Relaxed point defects in Ta2Al4C5 (R-3m)

Each is one defect in a periodic cell, named by the atoms that it adds and removes. Nearby atoms may have rearranged, and its site needn't be the most stable one. Unless it was free, the lattice is the bulk crystal's, which may come from another functional.

One interstitial He atom (Al12C15HeTa6), relaxed in r2SCAN with the lattice free:
34
Lattice="4.9051 2.8323 0.0001 -4.9052 2.8323 0.0001 0 -1.8879 13.3952" pbc="T T T"
Ta -3.268 1.889 1.154
Ta 0.003 1.889 1.154
Ta 3.273 1.889 1.178
C -1.633 0.935 2.546
C 1.646 0.949 2.546
C -0.006 3.782 2.546
Al 0.06 0.034 3.478
Al -1.633 2.766 3.478
Al 1.58 2.866 3.478
He 3.273 1.889 4.102
C 0.01 0.005 5.418
C -1.633 2.824 5.418
C 1.63 2.837 5.418
Al -1.633 0.949 5.783
Al 1.634 0.943 5.783
Al 0.006 3.775 5.783
Al 0.005 0.003 7.615
Al -1.633 2.83 7.616
Al 1.635 2.835 7.615
C -1.633 0.942 7.955
C 1.64 0.947 7.955
C 0 3.779 7.955
Al -1.633 0.942 9.873
Al 1.638 0.947 9.873
Al 0.002 3.779 9.873
C 0.003 0.002 10.787
C -1.633 2.833 10.786
C 1.637 2.834 10.788
Ta -3.264 1.892 12.169
Ta -0.001 1.892 12.169
Ta 3.273 1.884 12.17
C -1.633 0.948 13.365
C 1.64 0.944 13.365
C 0 3.776 13.365

One interstitial B atom (Al28BC35Ta14), relaxed in r2SCAN with the lattice free:
78
Lattice="-8.1525 -2.8241 0 14.6745 -2.8241 0 24.4575 -4.7069 13.4163" pbc="T T T"
C -4.9 -2.824 0.032
C -1.632 -2.827 0.042
C 1.622 -2.837 0.032
C 4.894 -2.83 0.032
C 8.148 -2.83 0.031
C 11.41 -2.835 0.042
C 14.665 -2.829 0.042
Ta 0.006 -3.774 1.201
Ta 3.254 -3.769 1.202
Ta 6.514 -3.761 1.201
Ta 9.771 -3.78 1.201
Ta 13.039 -3.772 1.216
Ta 4.885 -0.95 1.202
Ta 1.629 -0.948 1.202
C 1.613 -4.694 2.636
C 8.171 -4.711 2.636
C 3.256 -1.889 2.634
C 6.507 -1.91 2.636
C 4.884 -4.714 2.691
C 11.411 -4.714 2.691
C 14.67 -4.71 2.691
Al 9.776 -5.683 3.49
Al 13.042 -5.71 3.456
Al 6.564 -5.624 3.456
Al 16.326 -5.642 3.489
Al 4.863 -2.814 3.49
Al 8.148 -2.83 3.477
Al 11.359 -2.805 3.456
C 13.039 -5.709 5.432
C 6.565 -5.627 5.432
C 8.148 -2.83 5.417
C 11.361 -2.803 5.432
C 9.839 -5.666 5.46
C 19.521 -5.701 5.46
C 16.28 -5.596 5.46
Al 4.887 -4.75 5.478
Al 11.441 -4.695 5.478
Al 14.638 -4.695 5.478
Al 16.236 -7.469 5.709
Al 21.164 -4.803 5.709
Al 8.239 -4.692 5.709
Al 17.931 -4.713 5.824
Al 13.028 -5.841 7.493
Al 6.684 -5.571 7.493
Al 25.927 -5.552 7.493
Al 19.514 -5.813 7.624
Al 22.822 -5.654 7.627
Al 9.939 -5.616 7.624
Al 16.186 -5.534 7.624
C 22.959 -7.529 7.988
C 16.224 -7.422 7.988
C 21.13 -4.836 7.988
C 17.931 -4.713 7.98
C 19.57 -7.814 8.079
C 11.644 -4.567 8.079
C 14.425 -4.583 8.079
B 13.039 -3.772 8.169
Al 17.931 -4.713 9.943
Al 16.288 -7.517 9.951
Al 22.846 -7.537 9.951
Al 21.18 -4.733 9.951
Al 19.566 -7.555 10.07
Al 26.096 -7.524 10.07
Al 29.326 -7.532 10.07
C 24.465 -8.48 10.823
C 19.554 -5.665 10.823
C 22.822 -5.654 10.836
C 16.295 -5.643 10.823
C 21.215 -8.468 10.861
C 27.711 -8.504 10.861
C 26.062 -5.639 10.861
Ta 29.336 -9.436 12.281
Ta 17.913 -6.596 12.276
Ta 21.209 -6.594 12.281
Ta 24.442 -6.581 12.281
Ta 27.714 -6.596 12.312
Ta 30.983 -6.58 12.276
Ta 34.245 -6.611 12.276

One interstitial N atom (Al28C35NTa14), relaxed in r2SCAN with the lattice free:
78
Lattice="-1.6476 -8.4956 -0.0238 6.5426 -5.6545 0.012 -8.1091 23.6118 13.4514" pbc="T T T"
Ta 3.195 -9.477 1.111
Ta 1.539 -6.667 1.14
Ta 4.808 -6.658 1.23
Ta -1.66 -6.582 1.179
Ta 0.005 -3.782 1.192
Ta 3.287 -3.8 1.182
Ta 1.608 -0.994 1.164
C 3.017 -7.694 2.326
C 1.678 -4.754 2.59
C -1.61 -4.671 2.579
C 0.101 -1.91 2.554
C 3.271 -1.924 2.556
C 1.595 0.937 2.557
C -1.591 1.038 2.561
N -2.55 -1.48 3.141
Al 1.686 -2.849 3.507
Al 3.158 -0.072 3.473
Al -0.004 0.006 3.491
Al 1.688 2.817 3.526
Al -1.579 2.902 3.511
Al -1.384 -2.86 3.626
Al -3.161 0.218 3.627
C 1.694 -2.804 5.437
C 0.048 0.019 5.426
C -1.578 2.859 5.44
C -3.196 5.688 5.376
C -3.225 0.063 5.523
C 1.696 2.846 5.453
C 0.1 5.658 5.546
Al -1.549 6.64 5.738
Al 0.071 -1.857 5.831
Al -1.568 0.98 5.829
Al 1.693 0.957 5.786
Al -3.213 3.797 5.783
Al 0.06 3.772 5.832
Al -3.233 9.464 5.832
Al -3.198 5.689 7.634
Al 0.062 5.673 7.644
Al -1.582 8.516 7.642
Al 0.053 0.022 7.663
Al -1.588 2.856 7.665
Al -4.853 8.498 7.66
Al -3.205 11.342 7.676
C -3.223 3.801 7.973
C 0.053 3.78 8.009
C -4.846 6.609 7.968
C -1.573 6.625 7.989
C -3.226 9.455 8.008
C 0.062 9.461 8.01
C -4.843 12.284 7.998
Al -4.855 6.61 9.895
Al -1.581 6.618 9.903
Al -6.492 9.448 9.91
Al -3.223 9.443 9.921
Al 0.052 9.447 9.921
Al -4.86 12.278 9.912
Al -1.582 12.293 9.924
C -4.862 8.492 10.832
C -1.591 8.503 10.839
C -6.493 11.326 10.823
C -3.223 11.337 10.833
C -4.854 14.166 10.825
C -6.497 16.99 10.828
C -1.575 14.176 10.85
Ta -4.813 10.402 12.213
Ta -6.509 13.215 12.202
Ta -3.225 13.212 12.223
Ta -1.571 16.034 12.232
Ta -8.097 16.054 12.202
Ta -4.861 16.062 12.195
Ta -6.481 18.894 12.231
C -4.854 12.245 13.397
C -6.505 15.096 13.386
C -3.211 15.112 13.425
C -4.851 17.927 13.418
C -8.144 17.959 13.401
C -6.482 20.756 13.427
C -1.614 17.928 13.457

One interstitial O atom (Al28C35OTa14), relaxed in r2SCAN with the lattice free:
78
Lattice="-8.1681 -2.8393 0.005 6.5337 -5.6764 0.0124 24.5044 -4.7564 13.4261" pbc="T T T"
C -3.249 -5.704 0.029
C 3.28 -5.692 0.011
C -1.656 -2.864 0.02
C 1.634 -2.857 0.025
Ta -1.634 -6.61 1.219
Ta 1.674 -6.638 1.221
Ta 4.897 -6.632 1.205
Ta -3.266 -3.81 1.204
Ta -0.002 -3.818 1.184
Ta 3.267 -3.806 1.203
Ta 1.617 -0.942 1.212
C 3.265 -7.579 2.596
C 6.537 -7.587 2.594
C 1.638 -4.751 2.591
C 8.176 -4.753 2.591
C -1.635 -4.748 2.592
C 4.907 -4.749 2.593
C 3.268 -1.909 2.591
Al 4.904 -8.528 3.507
Al 8.166 -8.534 3.508
Al 3.274 -5.685 3.518
Al 6.535 -5.692 3.505
Al 9.806 -5.695 3.51
Al 4.898 -2.856 3.503
Al 8.174 -2.858 3.495
C 8.167 -8.526 5.428
C 11.436 -8.524 5.433
C 3.27 -5.686 5.437
C 6.543 -5.694 5.42
C 9.81 -5.689 5.434
C 13.066 -5.688 5.428
C 8.164 -2.857 5.412
Al 6.531 -7.58 5.753
Al 9.801 -7.578 5.755
Al 13.071 -7.575 5.753
Al 16.329 -7.579 5.778
Al 4.912 -4.74 5.774
Al 8.174 -4.744 5.75
Al 11.438 -4.733 5.765
Al 11.436 -8.508 7.591
Al 14.689 -8.535 7.596
Al 17.971 -8.513 7.635
Al 6.552 -5.695 7.592
Al 9.805 -5.69 7.616
Al 13.073 -5.686 7.614
Al 16.333 -5.671 7.584
C 16.312 -7.568 7.913
C 19.629 -7.566 7.917
C 14.708 -10.417 7.976
C 9.801 -7.581 7.978
C 13.07 -7.574 7.977
C 11.438 -4.733 7.989
C 14.7 -4.736 7.968
Al 16.177 -7.42 9.803
Al 19.762 -7.419 9.807
Al 17.969 -10.58 9.917
Al 14.732 -10.423 9.9
Al 13.097 -7.578 9.906
Al 14.669 -4.708 9.895
Al 17.952 -4.749 9.903
O 17.967 -7.643 10.274
C 14.742 -8.535 10.819
C 21.213 -8.505 10.818
C 16.286 -5.639 10.838
C 19.646 -5.642 10.842
C 19.63 -11.415 10.861
C 24.48 -8.588 10.851
C 17.971 -8.888 11.017
Ta 22.823 -9.485 12.214
Ta 26.171 -9.528 12.241
Ta 24.501 -6.737 12.229
Ta 17.971 -6.619 12.245
Ta 21.249 -6.646 12.229
Ta 21.254 -12.34 12.258
Ta 19.609 -9.552 12.255
C 24.5 -10.479 13.425
C 19.597 -7.61 13.425
C 24.524 -4.783 13.42

One interstitial S atom (Al28C35STa14), relaxed in r2SCAN with the lattice free:
78
Lattice="8.2036 2.839 0.046 1.6374 8.5266 0.0315 -16.3391 -18.9049 13.3668" pbc="T T T"
C 0.008 0.014 0.028
C 3.324 5.705 0.041
C 1.69 2.82 0.067
C 4.939 2.886 0.087
C 6.581 5.696 0.08
C 4.935 8.527 0.076
C 8.232 8.537 0.123
Ta 0.002 1.871 1.225
Ta 3.29 1.918 1.239
Ta 1.652 4.723 1.249
Ta 4.891 4.712 1.249
Ta 6.592 1.912 1.267
Ta 3.28 7.608 1.266
Ta 6.588 7.577 1.305
C 0.021 -1.887 2.611
C 1.645 0.942 2.626
C 4.937 0.944 2.65
C -1.627 0.96 2.616
C 0.023 3.798 2.628
C 3.297 3.793 2.646
C 4.937 6.654 2.648
Al -1.622 -2.833 3.499
Al 1.663 -2.83 3.504
Al -3.268 -0.002 3.5
Al 0.005 0 3.54
Al 3.286 0.014 3.54
Al -1.634 2.85 3.504
Al 1.647 2.83 3.534
C -3.271 -5.66 5.391
C -1.644 -2.85 5.417
C 1.67 -2.852 5.424
C -4.931 -2.829 5.433
C -3.292 -0.01 5.42
C -0.008 -0.006 5.464
C 1.645 2.826 5.472
Al -6.566 -7.585 5.679
Al -4.911 -4.718 5.703
Al -1.62 -4.743 5.72
Al -3.282 -1.901 5.727
Al 0.012 -1.919 5.779
Al 1.628 0.937 5.8
Al -1.659 0.965 5.777
Al -4.956 -8.547 7.532
Al -6.516 -5.705 7.523
Al -3.276 -5.641 7.532
Al -8.207 -8.537 7.598
Al -1.67 -2.869 7.562
Al -4.926 -2.834 7.639
Al -0.029 -0.018 7.648
C -3.345 -7.537 7.818
C -8.194 -4.814 7.804
C -8.221 -10.434 8.023
C -6.57 -7.581 7.985
C -4.916 -4.733 7.983
C -1.638 -4.748 7.992
C -3.273 -1.893 8.009
Al -3.724 -7.296 9.689
Al -8.181 -5.266 9.674
Al -4.851 -10.414 9.927
Al -9.869 -7.66 9.887
Al -6.564 -7.591 9.93
Al -4.925 -4.652 9.925
S -10.436 -11.715 10.043
Al -8.009 -10.317 9.964
C -11.453 -14.319 10.804
C -11.477 -8.529 10.813
C -6.531 -5.641 10.845
C -6.442 -11.333 10.87
C -8.156 -8.459 10.877
C -4.973 -8.472 10.869
C -9.414 -11.127 11.224
Ta -13.021 -15.139 12.187
Ta -9.784 -15.106 12.241
Ta -11.361 -12.244 12.232
Ta -13.075 -9.443 12.229
Ta -8.002 -12.271 12.299
Ta -6.466 -9.39 12.293
Ta -9.732 -9.342 12.322
